Relaxed structures: R-3 CaSnO3(10-14) on F-43m AlAs(110)

1 cell of CaSnO3(10-14) on 2 of AlAs(110), with [1-210] along [001]; the film is strained by +3.0% and −1.5% in the plane and −0.5% along its normal. The learned potential PET-MAD placed the film on the substrate, for up to three pairs of terminations. DFT then relaxed up to 6 Å on each side of the interface, with the rest of the substrate held and the rest of the film rigid, and the same atoms of each slab alone.

The interface (18 Al, 18 As, 14 Ca, 42 O and 14 Sn atoms), relaxed in r2SCAN+rVV10:
106
Lattice="0 5.6672 0 -8.0146 0 0 0 0 51.2" pbc="T T F"
As -6.015 4.08 6.733
As -2.008 4.08 6.733
Al -4.011 5.238 7.412
Al -0.003 5.238 7.412
Al -6.01 2.849 8.855
Al -2.003 2.849 8.855
As -4.008 1.425 8.968
As -0.001 1.425 8.968
As -6.01 4.222 10.931
As -2.003 4.222 10.931
Al -8.013 5.653 10.971
Al -4.006 5.653 10.971
As -4.007 1.417 12.954
As 0 1.417 12.954
Al -6.011 2.834 12.954
Al -2.004 2.834 12.954
Al -4.007 0 14.957
Al 0 0 14.957
As -6.011 4.25 14.957
As -2.004 4.25 14.957
As -4.007 1.417 16.961
As 0 1.417 16.961
Al -6.011 2.834 16.961
Al -2.004 2.834 16.961
As -6.029 4.284 18.936
Al -3.977 5.636 18.942
Al -0.036 0.024 18.977
As -1.99 4.215 18.988
Al -6.003 2.765 20.846
As -3.989 1.42 20.903
As -0.032 1.418 21.006
Al -2.039 2.924 21.094
As -5.887 4.035 22.887
Al -7.899 5.49 22.889
Al -4.095 0.139 22.954
As -2.075 4.333 23.144
O -7.447 0.717 24.362
O -4.258 1.121 24.46
Sn -6.024 2.288 25.034
Ca -1.66 2.114 25.272
O -7.835 3.227 25.423
Ca -3.529 5.033 25.865
Sn -7.333 5.075 26.027
O -5.476 3.989 26.195
O -1.261 0.111 26.302
O -6.241 1.043 26.709
O -2.473 3.346 27.172
O -3.42 0.387 27.988
O -7.62 4.508 28.026
Sn -1.544 5.102 28.235
Ca -7.143 2.267 28.511
Ca -5.39 5.047 28.477
Sn -2.991 2.245 28.824
O -1.14 1.279 29.091
O -4.902 2.92 29.133
O -2.053 3.926 29.789
O -6.187 0.61 30.168
O -3.323 1.583 30.822
O -7.087 3.27 30.895
Sn -5.232 2.269 31.13
Ca -1.069 2.25 31.332
Ca -2.82 5.117 31.589
Sn -6.672 5.099 31.79
O -4.818 4.099 32.027
O -0.567 0.117 32.099
O -5.718 1.092 32.752
O -1.838 3.444 33.131
O -6.988 4.416 33.785
O -2.737 0.437 33.858
Sn -0.882 5.103 34.093
Ca -4.734 5.084 34.295
Ca -6.485 2.283 34.551
Sn -2.322 2.265 34.753
O -0.468 1.266 34.989
O -4.232 2.95 35.061
O -1.368 3.926 35.714
O -5.502 0.61 36.093
O -2.638 1.583 36.747
O -6.402 3.27 36.821
Sn -4.547 2.269 37.056
Ca -0.385 2.25 37.257
Ca -2.135 5.117 37.514
Sn -5.987 5.099 37.716
O -7.896 0.117 38.024
O -4.133 4.099 37.952
O -5.033 1.092 38.677
O -1.153 3.444 39.056
O -6.304 4.425 39.697
O -2.036 0.448 39.81
Sn -0.191 5.108 40.026
Ca -4.037 5.089 40.21
Ca -5.773 2.309 40.429
Sn -1.63 2.285 40.704
O -7.787 1.284 40.917
O -3.526 2.967 40.984
O -0.697 3.941 41.654
O -4.851 0.683 41.878
O -5.75 3.327 42.676
O -1.913 1.648 42.76
Sn -3.904 2.315 42.99
Ca -7.554 2.078 43.115
Ca -1.5 5.162 43.395
Sn -5.328 5.201 43.51
O -3.508 4.16 43.779
O -7.274 5.61 43.863
O -4.519 1.132 44.482

The strained slab of R-3 CaSnO3(10-14) alone (14 Ca, 42 O and 14 Sn atoms), relaxed in r2SCAN+rVV10:
70
Lattice="0 5.6672 0 -8.0146 0 0 0 0 33.6" pbc="T T F"
O -6.705 0.559 6.753
O -3.956 1.746 7.374
O -7.709 3.193 7.454
Sn -5.898 2.152 7.725
Ca -1.709 2.197 7.821
Ca -3.67 5.275 8.111
Sn -7.313 5.037 8.241
O -1.291 0.04 8.462
O -5.471 4.023 8.551
O -6.365 1.009 9.351
O -2.507 3.412 9.572
O -7.698 4.391 10.24
O -3.434 0.403 10.309
Sn -1.578 5.069 10.518
Ca -5.445 5.045 10.801
Ca -7.185 2.269 11.022
Sn -3.012 2.247 11.201
O -1.171 1.238 11.408
O -4.912 2.929 11.527
O -2.054 3.913 12.166
O -6.188 0.598 12.545
O -3.324 1.57 13.199
O -7.087 3.258 13.272
Sn -5.232 2.257 13.507
Ca -1.07 2.238 13.709
Ca -2.82 5.104 13.966
Sn -6.672 5.086 14.167
O -4.818 4.087 14.403
O -0.567 0.104 14.475
O -5.718 1.08 15.129
O -1.838 3.431 15.508
O -2.737 0.424 16.235
O -6.989 4.404 16.162
Sn -0.882 5.09 16.47
Ca -4.735 5.071 16.672
Ca -6.485 2.27 16.928
Sn -2.322 2.253 17.13
O -0.469 1.253 17.366
O -4.232 2.938 17.438
O -1.369 3.913 18.091
O -5.503 0.598 18.47
O -2.639 1.57 19.124
O -6.402 3.258 19.198
Sn -4.547 2.257 19.433
Ca -0.385 2.238 19.634
Ca -2.135 5.104 19.891
Sn -5.987 5.086 20.093
O -4.133 4.087 20.329
O -7.897 0.104 20.401
O -5.034 1.08 21.054
O -1.153 3.431 21.433
O -6.304 4.412 22.074
O -2.037 0.435 22.187
Sn -0.192 5.095 22.402
Ca -4.038 5.076 22.587
Ca -5.773 2.296 22.806
Sn -1.63 2.273 23.08
O -7.787 1.271 23.294
O -3.527 2.955 23.361
O -0.698 3.929 24.03
O -4.852 0.67 24.255
O -1.913 1.636 25.137
O -5.751 3.315 25.053
Sn -3.905 2.302 25.367
Ca -7.554 2.066 25.492
Ca -1.5 5.15 25.772
Sn -5.329 5.189 25.887
O -3.508 4.147 26.156
O -7.274 5.597 26.24
O -4.52 1.119 26.859
